Relaxed crystal structures

Pd6B (C2/c), relaxed in r2SCAN+rVV10:
{"group": "C2/c", "cell": {"a": 4.921, "b": 8.494, "c": 9.396, "beta": 99.78}, "sites": [["Pd", "8f", 0.1161, 0.0823, 0.1225], ["Pd", "8f", 0.1281, 0.4117, 0.1216], ["Pd", "8f", 0.1289, 0.2464, 0.6224], ["B", "4e", 0, 0.5815, 0.25]]}

HfPd2Hg (P4/nmm), relaxed in r2SCAN+rVV10:
{"group": "P4/nmm", "origin": 2, "cell": {"a": 3.423, "c": 12.092}, "sites": [["Hg", "2c", 0.25, 0.25, 0.0748], ["Pd", "2c", 0.25, 0.25, 0.7947], ["Hf", "2c", 0.25, 0.25, 0.3268], ["Pd", "2c", 0.25, 0.25, 0.5624]]}

HfPd2Hg2 (P4/nmm), relaxed in r2SCAN+rVV10:
{"group": "P4/nmm", "origin": 2, "cell": {"a": 3.405, "c": 16.482}, "sites": [["Hg", "2c", 0.25, 0.25, 0.0627], ["Hg", "2c", 0.25, 0.25, 0.8154], ["Pd", "2c", 0.25, 0.25, 0.2835], ["Hf", "2c", 0.25, 0.25, 0.6276], ["Pd", "2c", 0.25, 0.25, 0.4543]]}

Ta3Pd6Hg2 (Immm), relaxed in r2SCAN+rVV10:
{"group": "Immm", "cell": {"a": 2.867, "b": 3.849, "c": 32.657}, "sites": [["Ta", "2a", 0, 0, 0], ["Pd", "4i", 0, 0, 0.4573], ["Pd", "4i", 0, 0, 0.0859], ["Ta", "4i", 0, 0, 0.373], ["Pd", "4i", 0, 0, 0.1713], ["Hg", "4i", 0, 0, 0.2797]]}

Ta3Pd6Hg2 (Pmmn), relaxed in r2SCAN+rVV10:
{"group": "Pmmn", "origin": 2, "cell": {"a": 2.876, "b": 3.823, "c": 33.324}, "sites": [["Hg", "2a", 0.25, 0.25, 0.0318], ["Hg", "2a", 0.25, 0.25, 0.906], ["Pd", "2a", 0.25, 0.25, 0.1429], ["Ta", "2a", 0.25, 0.25, 0.8138], ["Pd", "2a", 0.25, 0.25, 0.2267], ["Pd", "2a", 0.25, 0.25, 0.7312], ["Ta", "2a", 0.25, 0.25, 0.311], ["Pd", "2a", 0.25, 0.25, 0.6476], ["Pd", "2a", 0.25, 0.25, 0.3952], ["Ta", "2a", 0.25, 0.25, 0.563], ["Pd", "2a", 0.25, 0.25, 0.4786]]}

Hf2Pd12Cu2I3 (P-4m2), relaxed in r2SCAN+rVV10:
{"group": "P-4m2", "cell": {"a": 4.002, "c": 22.113}, "sites": [["Pd", "1a", 0, 0, 0], ["Pd", "1b", 0.5, 0.5, 0], ["Pd", "2g", 0, 0.5, 0.0881], ["Pd", "2g", 0, 0.5, 0.912], ["Pd", "2e", 0, 0, 0.1744], ["Hf", "2f", 0.5, 0.5, 0.1724], ["Pd", "2g", 0, 0.5, 0.2591], ["Pd", "2g", 0, 0.5, 0.7387], ["I", "2e", 0, 0, 0.3548], ["Cu", "2g", 0, 0.5, 0.428], ["I", "1c", 0.5, 0.5, 0.5]]}

TiPd7I (P-1), relaxed in r2SCAN+rVV10:
{"group": "P-1", "cell": {"a": 3.918, "b": 3.948, "c": 39.787, "alpha": 89.53, "beta": 92.35, "gamma": 90.1}, "sites": [["Pd", "2i", 0.2606, -0.0021, 0.0255], ["Pd", "2i", 0.7602, 0.498, 0.0246], ["Ti", "2i", 0.7799, -0.0059, 0.0718], ["Pd", "2i", 0.2799, 0.4941, 0.0717], ["Pd", "2i", 0.2991, -0.0097, 0.118], ["Pd", "2i", 0.7994, 0.4903, 0.1187], ["Pd", "2i", 0.8204, -0.0139, 0.1688], ["Pd", "2i", 0.3199, 0.4862, 0.1679], ["Ti", "2i", 0.3398, -0.0178, 0.2156], ["Pd", "2i", 0.8392, 0.4822, 0.2149], ["Pd", "2i", 0.8592, -0.0214, 0.2615], ["Pd", "2i", 0.3589, 0.4789, 0.2616], ["Pd", "2i", 0.3802, -0.0254, 0.3121], ["Pd", "2i", 0.8796, 0.4748, 0.3103], ["Pd", "2i", 0.9032, -0.0274, 0.3604], ["Pd", "2i", 0.4021, 0.4736, 0.3603], ["I", "2i", 0.4276, -0.0242, 0.4063], ["I", "2i", -0.1454, 0.3692, 0.4697]]}

Ta3Pd6Hg2 (Immm), relaxed in r2SCAN+rVV10:
{"group": "Immm", "cell": {"a": 2.867, "b": 3.822, "c": 101.211}, "sites": [["Ta", "2a", 0, 0, 0], ["Pd", "4i", 0, 0, 0.4863], ["Pd", "4i", 0, 0, 0.0278], ["Ta", "4i", 0, 0, 0.4584], ["Pd", "4i", 0, 0, 0.0553], ["Pd", "4i", 0, 0, 0.4306], ["Ta", "4i", 0, 0, 0.0831], ["Pd", "4i", 0, 0, 0.4031], ["Pd", "4i", 0, 0, 0.111], ["Ta", "4i", 0, 0, 0.3753], ["Pd", "4i", 0, 0, 0.1385], ["Pd", "4i", 0, 0, 0.3475], ["Ta", "4i", 0, 0, 0.1658], ["Pd", "4i", 0, 0, 0.3199], ["Hg", "4i", 0, 0, 0.1963], ["Hg", "4i", 0, 0, 0.2828], ["Hg", "4i", 0, 0, 0.239]]}

Ta11Pd20Hg8 (Immm), relaxed in r2SCAN+rVV10:
{"group": "Immm", "cell": {"a": 2.869, "b": 3.814, "c": 122.238}, "sites": [["Ta", "2a", 0, 0, 0], ["Pd", "4i", 0, 0, 0.4886], ["Pd", "4i", 0, 0, 0.0231], ["Ta", "4i", 0, 0, 0.4656], ["Pd", "4i", 0, 0, 0.0458], ["Pd", "4i", 0, 0, 0.4425], ["Ta", "4i", 0, 0, 0.0689], ["Pd", "4i", 0, 0, 0.4197], ["Pd", "4i", 0, 0, 0.092], ["Ta", "4i", 0, 0, 0.3967], ["Pd", "4i", 0, 0, 0.1147], ["Pd", "4i", 0, 0, 0.3736], ["Ta", "4i", 0, 0, 0.1377], ["Pd", "4i", 0, 0, 0.3508], ["Pd", "4i", 0, 0, 0.161], ["Ta", "4i", 0, 0, 0.3282], ["Hg", "4i", 0, 0, 0.1865], ["Hg", "4i", 0, 0, 0.296], ["Hg", "4i", 0, 0, 0.222], ["Hg", "4i", 0, 0, 0.2595]]}

Ta11Pd20Hg8 (Imm2), relaxed in r2SCAN+rVV10:
{"group": "Imm2", "cell": {"a": 2.907, "b": 3.765, "c": 122.032}, "sites": [["Pd", "2a", 0, 0, 0], ["Ta", "2a", 0, 0, 0.5118], ["Pd", "2a", 0, 0, 0.0229], ["Pd", "2a", 0, 0, 0.5346], ["Ta", "2a", 0, 0, 0.0461], ["Pd", "2a", 0, 0, 0.5574], ["Pd", "2a", 0, 0, 0.0692], ["Ta", "2a", 0, 0, 0.5806], ["Pd", "2a", 0, 0, 0.092], ["Pd", "2a", 0, 0, 0.6038], ["Ta", "2a", 0, 0, 0.1152], ["Pd", "2a", 0, 0, 0.6266], ["Pd", "2a", 0, 0, 0.1387], ["Ta", "2a", 0, 0, 0.6497], ["Ta", "2a", 0, 0, 0.1639], ["Pd", "2a", 0, 0, 0.675], ["Pd", "2a", 0, 0, 0.187], ["Ta", "2a", 0, 0, 0.6984], ["Pd", "2a", 0, 0, 0.2098], ["Pd", "2a", 0, 0, 0.7216], ["Ta", "2a", 0, 0, 0.233], ["Pd", "2a", 0, 0, 0.7444], ["Pd", "2a", 0, 0, 0.2562], ["Ta", "2a", 0, 0, 0.7676], ["Pd", "2a", 0, 0, 0.279], ["Pd", "2a", 0, 0, 0.7908], ["Ta", "2a", 0, 0, 0.3021], ["Pd", "2a", 0, 0, 0.8136], ["Pd", "2a", 0, 0, 0.3253], ["Ta", "2a", 0, 0, 0.8364], ["Pd", "2a", 0, 0, 0.3482], ["Hg", "2a", 0, 0, 0.8617], ["Hg", "2a", 0, 0, 0.3789], ["Hg", "2a", 0, 0, 0.8967], ["Hg", "2a", 0, 0, 0.4149], ["Hg", "2a", 0, 0, 0.9333], ["Hg", "2a", 0, 0, 0.4515], ["Hg", "2a", 0, 0, 0.9693], ["Hg", "2a", 0, 0, 0.4865]]}

Ta11Pd20Hg8 (Cm), relaxed in r2SCAN+rVV10:
{"group": "Im", "cell": {"a": 2.916, "b": 3.753, "c": 123.635, "beta": 88.6}, "sites": [["Pd", "2a", 0, 0, 0], ["Ta", "2a", -0.0117, 0, 0.5117], ["Pd", "2a", -0.0229, 0, 0.0226], ["Pd", "2a", -0.0349, 0, 0.5342], ["Ta", "2a", -0.0467, 0, 0.0455], ["Pd", "2a", -0.0583, 0, 0.5567], ["Pd", "2a", -0.0705, 0, 0.0684], ["Ta", "2a", -0.0823, 0, 0.5796], ["Pd", "2a", -0.094, 0, 0.0909], ["Pd", "2a", -0.1062, 0, 0.6025], ["Ta", "2a", -0.118, 0, 0.1138], ["Pd", "2a", -0.1298, 0, 0.625], ["Pd", "2a", -0.1422, 0, 0.137], ["Ta", "2a", -0.1537, 0, 0.6478], ["Ta", "2a", -0.1685, 0, 0.1619], ["Pd", "2a", -0.1799, 0, 0.6728], ["Pd", "2a", -0.1924, 0, 0.1847], ["Ta", "2a", -0.2042, 0, 0.696], ["Pd", "2a", -0.216, 0, 0.2072], ["Pd", "2a", -0.2282, 0, 0.7189], ["Ta", "2a", -0.24, 0, 0.2301], ["Pd", "2a", -0.2517, 0, 0.7414], ["Pd", "2a", -0.2639, 0, 0.253], ["Ta", "2a", -0.2757, 0, 0.7643], ["Pd", "2a", -0.2874, 0, 0.2755], ["Pd", "2a", -0.2996, 0, 0.7872], ["Ta", "2a", -0.3113, 0, 0.2984], ["Pd", "2a", -0.3231, 0, 0.8097], ["Pd", "2a", -0.335, 0, 0.3212], ["Ta", "2a", -0.3462, 0, 0.8322], ["Pd", "2a", -0.358, 0, 0.3439], ["Hg", "2a", -0.373, 0, 0.8572], ["Hg", "2a", 0.1705, 0, 0.3754], ["Hg", "2a", -0.1712, 0, 0.8938], ["Hg", "2a", 0.4896, 0, 0.4125], ["Hg", "2a", 0.1519, 0, 0.9314], ["Hg", "2a", 0.8123, 0, 0.4501], ["Hg", "2a", 0.4711, 0, 0.9685], ["Hg", "2a", 0.0152, 0, 0.4867]]}

Ta11Pd20Hg8 (Pmmn), relaxed in r2SCAN+rVV10:
{"group": "Pmmn", "origin": 2, "cell": {"a": 2.895, "b": 3.78, "c": 122.597}, "sites": [["Hg", "2a", 0.25, 0.25, 0.009], ["Hg", "2a", 0.25, 0.25, 0.9731], ["Hg", "2a", 0.25, 0.25, 0.0449], ["Hg", "2a", 0.25, 0.25, 0.937], ["Hg", "2a", 0.25, 0.25, 0.0812], ["Hg", "2a", 0.25, 0.25, 0.9007], ["Hg", "2a", 0.25, 0.25, 0.1171], ["Hg", "2a", 0.25, 0.25, 0.8657], ["Pd", "2a", 0.25, 0.25, 0.1478], ["Ta", "2a", 0.25, 0.25, 0.8404], ["Pd", "2a", 0.25, 0.25, 0.1706], ["Pd", "2a", 0.25, 0.25, 0.8178], ["Ta", "2a", 0.25, 0.25, 0.1936], ["Pd", "2a", 0.25, 0.25, 0.7951], ["Pd", "2a", 0.25, 0.25, 0.2167], ["Ta", "2a", 0.25, 0.25, 0.772], ["Pd", "2a", 0.25, 0.25, 0.2393], ["Pd", "2a", 0.25, 0.25, 0.749], ["Ta", "2a", 0.25, 0.25, 0.2624], ["Pd", "2a", 0.25, 0.25, 0.7263], ["Pd", "2a", 0.25, 0.25, 0.2857], ["Ta", "2a", 0.25, 0.25, 0.7033], ["Ta", "2a", 0.25, 0.25, 0.3109], ["Pd", "2a", 0.25, 0.25, 0.6781], ["Pd", "2a", 0.25, 0.25, 0.3339], ["Ta", "2a", 0.25, 0.25, 0.6548], ["Pd", "2a", 0.25, 0.25, 0.3566], ["Pd", "2a", 0.25, 0.25, 0.6317], ["Ta", "2a", 0.25, 0.25, 0.3796], ["Pd", "2a", 0.25, 0.25, 0.609], ["Pd", "2a", 0.25, 0.25, 0.4027], ["Ta", "2a", 0.25, 0.25, 0.586], ["Pd", "2a", 0.25, 0.25, 0.4254], ["Pd", "2a", 0.25, 0.25, 0.5629], ["Ta", "2a", 0.25, 0.25, 0.4484], ["Pd", "2a", 0.25, 0.25, 0.5403], ["Pd", "2a", 0.25, 0.25, 0.4715], ["Ta", "2a", 0.25, 0.25, 0.5172], ["Pd", "2a", 0.25, 0.25, 0.4941]]}
